Relaxed structures from a DFT study of Cu on Ga's site at the Ga core of the 90° Shockley partial in GaAs (F-43m)

They can include metastable forms and reference structures, such as a clean host or a free molecule. Learned potentials proposed many of the starting structures, and made any amorphous part.

The defect in the dipole's cell (As288CuGa287, charge -1, net moment 1 μB), relaxed in r2SCAN:
576
Lattice="19.6274 -19.6999 0.0151 21.968 19.6999 -0.0305 0 0 16.0337" pbc="T T T"
As 20.451 -16.826 0.032
Ga 22.74 -15.996 0.029
As 15.683 -13.536 0.021
As 22.632 -13.539 0.016
Ga 18.004 -12.714 0.021
Ga 24.912 -12.676 0.004
As 10.98 -10.258 0.028
As 17.97 -10.254 0.013
Ga 13.314 -9.422 0.004
Ga 20.289 -9.436 0.007
As 20.321 -6.977 0.002
Ga 29.508 -6.191 0.004
Ga 8.62 -6.103 0.022
Ga 15.701 -6.136 0.002
As 8.555 -3.634 0.026
Ga 3.832 -2.871 0.032
Ga 18.167 -2.868 -0.004
As 35.453 2.822 0.014
As 7.655 2.897 0.003
Ga 37.764 3.705 0.004
As 16.672 6.148 -0.013
As 30.6 6.098 0.022
As 23.572 6.161 -0.01
Ga 18.97 6.971 -0.014
Ga 25.906 6.975 -0.004
Ga 32.939 6.952 0.004
As 19.011 9.425 -0.004
As 25.95 9.439 -0.002
Ga 14.434 10.219 0.012
Ga 21.311 10.255 -0.007
Ga 28.279 10.265 0.01
As 21.284 12.712 -0.003
As 28.266 12.736 0
Ga 16.693 13.476 -0.012
Ga 23.589 13.538 -0.004
As 23.492 15.994 -0.004
Ga 18.859 16.801 -0.009
As 3.499 -0.417 0.111
Ga 1.158 0.418 0.059
Ga 8.086 0.445 0.111
Ga 30.591 3.61 0.062
As 14.407 12.656 0.051
Ga 31.881 -3.01 0.182
Cu 13.943 0.611 0.158
As 32.441 -0.622 0.678
Ga 11.714 0.686 1.541
As 34.712 -0.608 1.766
As 12.235 -3.61 1.88
As 28.768 -0.47 1.912
Ga 24.302 0.424 1.917
As 10.979 2.996 1.932
Ga 8.708 7.019 1.947
As 16.991 -16.821 2.03
Ga 19.295 -15.99 2.032
As 19.175 -13.537 2.022
As 26.052 -13.499 1.995
Ga 14.471 -12.752 2.025
Ga 21.479 -12.717 2.017
As 14.466 -10.27 2.016
As 21.441 -10.262 2.008
As 28.308 -10.251 1.985
Ga 30.617 -9.497 1.993
Ga 9.813 -9.403 2.035
Ga 16.8 -9.439 2.018
Ga 23.741 -9.433 2.005
As 30.606 -7.073 1.995
As 16.837 -6.971 2.018
As 23.767 -6.981 1.998
As 9.825 -6.913 2.026
Ga 19.172 -6.155 2.007
Ga 26.071 -6.171 1.99
Ga 12.173 -6.083 1.958
As 5.051 -3.668 2.041
As 19.293 -3.695 2.006
As 26.161 -3.715 1.98
Ga 35.108 -3.025 2.008
Ga 21.627 -2.861 1.988
Ga 28.466 -2.927 1.989
Ga 14.649 -2.835 1.987
As 14.936 -0.408 1.992
As 21.941 -0.412 1.968
Ga 17.299 0.403 1.956
Ga 39.284 0.425 2.001
As 4.258 2.87 2.016
As 17.646 2.854 1.968
As 24.62 2.87 1.972
Ga 34.156 3.563 2.012
Ga 19.965 3.684 1.978
Ga 26.999 3.662 1.983
Ga 6.505 3.763 1.982
Ga 13.235 3.859 1.962
As 20.104 6.144 1.99
As 27.081 6.133 1.992
As 34.1 6.067 2.001
As 13.268 6.271 2.003
Ga 29.431 6.936 2.032
Ga 15.576 6.993 1.995
Ga 22.417 6.979 1.993
As 15.583 9.428 2.013
As 22.467 9.439 1.999
As 29.459 9.424 2.013
Ga 17.871 10.249 2.002
Ga 24.784 10.267 2.001
As 17.833 12.696 2.007
As 24.77 12.73 2.002
Ga 20.12 13.526 2
Ga 27.09 13.568 2.008
As 20.012 15.979 1.997
Ga 22.294 16.815 1.995
As 21.979 19.272 2.006
Ga 32.893 -6.298 2.098
Ga 7.376 -2.79 2.07
Ga 4.706 0.426 2.083
As 31.703 2.767 2.117
As 32.857 -3.872 2.208
As 7.108 -0.329 2.213
Ga 31.024 0.385 2.389
As 11.778 -0.396 3.769
Ga 11.177 -2.795 3.933
As 38.083 -0.431 3.943
Ga 27.638 0.395 3.885
Ga 35.691 0.404 3.937
As 9.846 6.249 3.95
As 20.449 -16.829 4.034
Ga 22.739 -15.999 4.035
As 15.677 -13.551 4.026
As 22.623 -13.548 4.022
Ga 17.999 -12.726 4.023
Ga 24.911 -12.72 4.014
As 10.98 -10.272 4.033
As 17.971 -10.267 4.017
As 24.865 -10.275 4.007
Ga 27.159 -9.474 3.994
Ga 13.305 -9.403 4.015
Ga 20.288 -9.445 4.012
As 20.324 -6.988 4.004
As 27.155 -7.042 3.995
As 13.325 -6.917 3.995
Ga 29.464 -6.329 3.998
Ga 22.635 -6.156 3.998
Ga 15.68 -6.123 4.024
Ga 8.674 -6.02 4.039
As 29.454 -3.916 3.978
As 36.227 -3.755 4.042
As 15.767 -3.66 4.027
As 22.749 -3.7 3.987
As 8.696 -3.511 4.049
Ga 3.799 -2.878 4.03
Ga 18.138 -2.853 4.002
Ga 25.062 -2.876 3.979
As 3.475 -0.421 4.028
As 18.412 -0.401 4.001
As 25.331 -0.424 3.953
Ga 1.147 0.415 4.015
Ga 20.791 0.418 3.977
As 28.14 2.822 4.009
As 14.275 2.877 3.958
As 21.116 2.867 3.977
As 35.415 2.851 4.006
As 7.577 3.001 4.011
Ga 16.57 3.685 3.99
Ga 23.459 3.694 3.977
Ga 37.755 3.69 3.994
Ga 9.852 3.823 3.972
As 16.674 6.142 4.002
As 23.581 6.157 3.99
Ga 32.939 6.934 4.015
Ga 12.136 7.037 4.005
Ga 18.972 6.965 3.998
Ga 25.916 6.978 3.994
As 19.007 9.42 4.004
As 25.965 9.449 4
As 12.127 9.459 4.004
Ga 14.441 10.202 4.027
Ga 21.306 10.252 4.003
Ga 28.298 10.29 4.012
As 21.274 12.708 4.005
As 28.307 12.775 4.008
Ga 16.685 13.496 4.019
Ga 23.577 13.532 4.002
As 23.468 15.987 4
Ga 18.849 16.817 3.994
Ga 14.073 0.401 4.097
Ga 30.566 3.609 4.113
As 30.59 6.095 4.063
As 14.421 12.627 4.066
Ga 31.669 -3.043 4.205
Ga 8.08 0.615 4.325
As 31.14 -0.638 4.679
Ga 10.295 0.618 5.387
As 28.849 -0.629 5.739
As 10.948 2.936 5.932
As 16.962 -16.831 6.034
Ga 19.274 -16.006 6.035
As 19.162 -13.55 6.031
As 26.044 -13.503 6.033
Ga 14.508 -12.715 6.032
Ga 21.469 -12.729 6.027
As 21.43 -10.273 6.018
As 28.305 -10.253 6
As 14.486 -10.247 6.016
Ga 30.607 -9.472 6.024
Ga 9.817 -9.407 6.038
Ga 16.817 -9.436 6.021
Ga 23.729 -9.446 6.009
As 16.854 -6.977 6.011
As 23.749 -6.997 6.005
As 30.597 -7.048 6.028
As 9.829 -6.915 6.039
Ga 19.184 -6.154 6.005
Ga 26.052 -6.201 5.999
Ga 12.177 -6.069 6.019
As 26.113 -3.756 5.991
As 5.005 -3.707 6.028
As 19.305 -3.697 5.991
As 12.231 -3.581 6.022
Ga 28.413 -3.031 5.963
Ga 21.638 -2.864 5.992
Ga 35.06 -2.92 6.032
Ga 7.309 -2.819 6.033
As 34.751 -0.461 5.984
As 21.939 -0.414 5.974
Ga 24.269 0.433 5.967
Ga 39.248 0.412 5.967
As 4.237 2.872 6.031
As 17.686 2.864 6
As 24.601 2.878 5.989
Ga 13.238 3.73 5.974
Ga 20.001 3.686 5.991
Ga 26.965 3.689 5.987
Ga 34.232 3.677 6.049
Ga 6.496 3.758 6.038
As 20.116 6.147 6
As 34.153 6.143 6.019
As 13.256 6.177 5.988
As 27.07 6.152 6.006
Ga 8.705 7.012 5.971
Ga 15.556 6.969 6.009
Ga 22.428 6.973 5.997
Ga 29.417 6.962 6.044
As 15.573 9.41 6.031
As 22.467 9.432 6.004
As 29.454 9.44 6.024
Ga 17.866 10.236 6.009
Ga 24.782 10.252 6.005
As 17.833 12.684 6.016
As 24.753 12.711 6.005
Ga 20.115 13.535 6.007
Ga 27.069 13.539 6.005
As 20.008 15.991 6.003
Ga 22.293 16.825 6.002
As 21.988 19.284 5.987
Ga 32.894 -6.28 6.076
As 32.851 -3.855 6.144
Ga 14.643 -2.794 6.057
As 6.758 -0.408 6.119
Ga 4.481 0.409 6.077
Ga 17.32 0.416 6.058
As 31.895 2.83 6.123
As 14.94 -0.343 6.225
Ga 32.466 0.432 6.406
As 10.2 -0.395 7.67
Ga 10.821 -2.786 7.929
As 25.477 -0.42 7.912
Ga 27.879 0.41 7.87
Ga 9.871 3.782 7.945
As 20.433 -16.832 8.043
Ga 22.721 -16.002 8.042
As 15.681 -13.544 8.04
As 22.622 -13.545 8.033
Ga 18.002 -12.722 8.039
Ga 24.901 -12.684 8.024
As 10.981 -10.264 8.046
As 17.971 -10.262 8.029
As 24.87 -10.242 8.017
Ga 13.315 -9.428 8.024
Ga 20.288 -9.44 8.023
Ga 27.169 -9.439 8.001
As 13.358 -6.954 8
As 20.322 -6.98 8.015
As 27.18 -6.999 8.007
Ga 15.706 -6.15 8.018
Ga 22.637 -6.152 8.01
Ga 29.48 -6.214 8.023
Ga 8.598 -6.124 8.043
As 29.515 -3.776 8.006
As 36.212 -3.759 8.025
As 8.51 -3.667 8.047
As 15.834 -3.695 8.009
As 22.754 -3.692 8
Ga 3.817 -2.871 8.045
Ga 18.191 -2.873 8.006
Ga 25.073 -2.863 7.994
As 18.537 -0.429 7.995
As 38.215 -0.431 8.003
Ga 20.85 0.42 7.983
Ga 35.881 0.354 8.004
As 35.442 2.813 8.034
As 7.633 2.877 8.013
As 21.133 2.87 7.999
As 28.176 2.851 7.968
As 14.36 3.009 8.006
Ga 23.465 3.704 7.998
Ga 37.751 3.695 8.024
Ga 16.642 3.756 8.008
As 30.598 6.097 8.043
As 9.84 6.215 7.966
As 16.708 6.191 8.013
As 23.577 6.16 8.007
Ga 32.94 6.944 8.027
Ga 12.138 6.992 7.99
Ga 19.001 6.997 8.007
Ga 25.909 6.97 8.014
As 12.132 9.422 7.996
As 19.021 9.444 8.014
As 25.946 9.432 8.015
Ga 14.429 10.222 8.034
Ga 21.319 10.267 8.008
Ga 28.273 10.254 8.03
As 21.282 12.721 8.01
As 28.249 12.719 8.018
Ga 16.678 13.499 8.013
Ga 23.585 13.541 8.01
As 23.481 15.996 8.006
Ga 18.843 16.809 8.01
As 3.466 -0.42 8.119
Ga 1.124 0.41 8.059
Ga 7.913 0.395 8.101
Ga 30.587 3.609 8.086
As 14.399 12.66 8.073
Ga 31.803 -3.004 8.174
Ga 13.888 0.628 8.29
As 32.289 -0.655 8.578
Ga 11.653 0.616 9.333
As 12.25 -3.573 9.878
As 34.689 -0.521 9.932
Ga 24.32 0.423 9.935
As 10.973 2.938 9.921
As 16.987 -16.827 10.049
As 19.174 -13.541 10.042
As 26.047 -13.508 10.011
Ga 14.471 -12.757 10.045
Ga 21.477 -12.72 10.036
As 14.468 -10.273 10.034
As 21.438 -10.264 10.027
As 28.305 -10.245 9.999
Ga 30.614 -9.486 10.006
Ga 16.803 -9.445 10.034
Ga 23.737 -9.433 10.024
As 30.607 -7.063 10.01
As 16.844 -6.979 10.033
As 23.76 -6.981 10.017
As 9.834 -6.904 10.04
Ga 19.178 -6.159 10.022
Ga 26.063 -6.172 10.01
Ga 12.183 -6.056 9.968
As 19.308 -3.7 10.02
As 26.149 -3.717 10.004
Ga 21.641 -2.86 10.005
Ga 28.452 -2.93 10.008
Ga 35.109 -2.919 10.041
Ga 14.695 -2.811 9.992
As 28.736 -0.473 9.954
As 21.969 -0.411 9.983
Ga 17.505 0.41 10.023
Ga 39.301 0.418 10.02
As 4.241 2.867 10.029
As 17.712 2.87 10.01
As 24.627 2.871 9.994
Ga 34.169 3.547 10.044
Ga 6.492 3.75 9.988
Ga 20.013 3.699 10.009
Ga 27.004 3.662 10.003
Ga 13.216 3.828 9.987
As 27.085 6.134 10.012
As 34.102 6.057 10.024
As 13.27 6.248 10.011
As 20.124 6.156 10.011
Ga 8.699 7.026 9.96
Ga 15.574 6.995 10.018
Ga 22.432 6.987 10.012
As 15.581 9.431 10.032
As 22.471 9.445 10.015
As 29.463 9.425 10.033
Ga 17.87 10.254 10.018
Ga 24.787 10.27 10.018
As 17.832 12.701 10.02
As 24.765 12.731 10.017
Ga 20.119 13.531 10.016
Ga 27.084 13.565 10.025
As 20.013 15.981 10.01
Ga 22.294 16.816 10.011
As 21.998 19.274 10.031
Ga 19.289 -15.995 10.051
Ga 9.819 -9.397 10.053
Ga 32.889 -6.254 10.113
As 5.035 -3.674 10.055
Ga 7.355 -2.799 10.094
As 15.219 -0.4 10.056
Ga 4.669 0.421 10.106
As 31.71 2.749 10.13
Ga 29.436 6.936 10.055
As 32.86 -3.827 10.197
As 7.052 -0.344 10.25
Ga 31.013 0.363 10.367
As 11.801 -0.369 11.643
Ga 11.206 -2.751 11.941
Ga 27.623 0.401 11.918
Ga 35.835 0.401 11.91
Ga 9.846 3.826 11.932
As 15.686 -13.544 12.045
As 22.626 -13.548 12.042
Ga 18.005 -12.72 12.043
Ga 24.914 -12.721 12.03
As 10.982 -10.268 12.05
As 17.974 -10.262 12.036
As 24.867 -10.274 12.024
Ga 27.16 -9.47 12.01
Ga 13.306 -9.395 12.028
Ga 20.291 -9.441 12.031
As 20.324 -6.985 12.026
As 27.157 -7.038 12.013
As 13.329 -6.907 12.004
Ga 29.466 -6.32 12.012
Ga 22.635 -6.152 12.02
Ga 15.686 -6.118 12.031
As 29.462 -3.908 11.995
As 15.788 -3.657 12.033
As 22.749 -3.697 12.014
As 36.244 -3.75 12.039
Ga 18.162 -2.855 12.018
Ga 25.062 -2.875 12.006
As 25.322 -0.421 11.987
As 38.194 -0.428 12.012
Ga 1.171 0.417 12.05
Ga 20.864 0.419 12.018
As 28.142 2.824 12.031
As 35.442 2.845 12.038
As 14.281 2.871 11.968
As 21.137 2.872 12.014
As 7.578 2.989 12.015
Ga 16.572 3.685 12.009
Ga 23.472 3.701 12.004
Ga 37.762 3.698 12.017
As 16.678 6.143 12.018
As 23.589 6.163 12.011
As 9.845 6.253 11.953
Ga 32.942 6.936 12.03
Ga 12.133 7.045 12.003
Ga 18.975 6.967 12.013
Ga 25.921 6.985 12.013
As 19.01 9.421 12.017
As 12.127 9.468 12.012
As 25.969 9.455 12.017
Ga 14.439 10.218 12.04
Ga 21.309 10.255 12.019
Ga 28.302 10.297 12.028
As 21.278 12.71 12.02
As 28.313 12.782 12.022
Ga 16.691 13.506 12.031
Ga 23.58 13.535 12.02
As 23.473 15.989 12.017
Ga 18.871 16.819 12.018
As 20.453 -16.829 12.056
Ga 22.743 -16.001 12.056
Ga 8.681 -6.008 12.051
As 8.715 -3.5 12.055
Ga 3.805 -2.877 12.052
As 3.504 -0.418 12.084
As 18.529 -0.414 12.06
Ga 14.107 0.384 12.066
Ga 30.577 3.591 12.127
As 30.597 6.085 12.083
As 14.422 12.646 12.073
Ga 31.681 -3.033 12.207
Ga 8.114 0.605 12.328
As 31.172 -0.631 12.716
Ga 10.381 0.642 13.316
As 28.867 -0.614 13.757
As 34.834 -0.462 13.945
As 10.941 2.967 13.904
As 26.055 -13.5 14.049
Ga 14.511 -12.707 14.045
Ga 21.476 -12.723 14.046
As 21.435 -10.267 14.038
As 14.486 -10.239 14.03
As 28.313 -10.249 14.015
Ga 30.613 -9.465 14.036
Ga 16.816 -9.426 14.037
Ga 23.735 -9.44 14.026
As 16.851 -6.968 14.028
As 23.755 -6.991 14.024
As 30.607 -7.038 14.04
Ga 19.182 -6.152 14.027
Ga 26.06 -6.195 14.019
Ga 12.186 -6.052 14.027
As 5.026 -3.694 14.047
As 19.302 -3.697 14.022
As 26.13 -3.75 14.014
As 12.263 -3.568 14.02
Ga 28.432 -3.014 13.98
Ga 21.635 -2.864 14.018
Ga 35.094 -2.925 14.028
Ga 7.34 -2.816 14.047
As 21.95 -0.415 14.03
Ga 17.302 0.395 14.038
Ga 24.27 0.437 14.007
Ga 39.33 0.422 14.001
As 17.662 2.849 14.022
As 24.605 2.881 14.016
Ga 19.978 3.684 14.013
Ga 26.968 3.696 14.006
Ga 6.516 3.759 14.045
Ga 13.228 3.758 13.967
As 20.11 6.144 14.017
As 34.156 6.149 14.036
As 13.251 6.199 13.985
As 27.072 6.158 14.024
Ga 8.716 7.013 13.981
Ga 15.551 6.975 14.019
Ga 22.423 6.974 14.015
As 15.575 9.416 14.04
As 22.467 9.434 14.021
As 29.458 9.445 14.039
Ga 17.869 10.233 14.022
Ga 24.784 10.257 14.022
As 17.843 12.678 14.023
As 24.761 12.718 14.022
Ga 20.124 13.529 14.026
Ga 27.08 13.55 14.022
As 20.025 15.983 14.023
Ga 22.308 16.822 14.027
As 22.041 19.284 14.032
As 16.979 -16.826 14.058
Ga 19.286 -15.998 14.058
As 19.17 -13.542 14.05
Ga 9.82 -9.397 14.053
As 9.839 -6.904 14.05
Ga 32.905 -6.269 14.09
Ga 14.675 -2.748 14.051
Ga 4.555 0.418 14.125
As 31.918 2.815 14.148
As 4.256 2.875 14.052
Ga 34.25 3.685 14.056
Ga 29.421 6.965 14.058
As 32.875 -3.838 14.153
As 6.866 -0.394 14.187
As 14.932 -0.317 14.219
Ga 32.585 0.429 14.413
As 10.491 -0.327 15.688
Ga 10.891 -2.773 15.947
As 25.481 -0.419 15.939
Ga 27.878 0.415 15.881
Ga 35.94 0.38 15.927
Ga 9.891 3.789 15.939
As 24.882 -10.233 16.032
Ga 27.185 -9.43 16.018
As 27.203 -6.983 16.024
As 13.354 -6.95 16.014
Ga 22.637 -6.152 16.029
As 36.234 -3.785 16.022
As 15.812 -3.683 16.029
As 22.755 -3.693 16.023
As 29.565 -3.736 16.025
Ga 25.075 -2.862 16.011
As 18.474 -0.423 16.02
As 38.247 -0.434 16.011
Ga 20.802 0.419 16.015
As 14.209 2.927 16.001
As 21.115 2.867 16.017
As 28.179 2.854 15.984
Ga 16.512 3.694 16.003
Ga 23.451 3.705 16.015
As 9.854 6.221 15.982
Ga 12.149 7.001 16
As 12.136 9.429 16.011
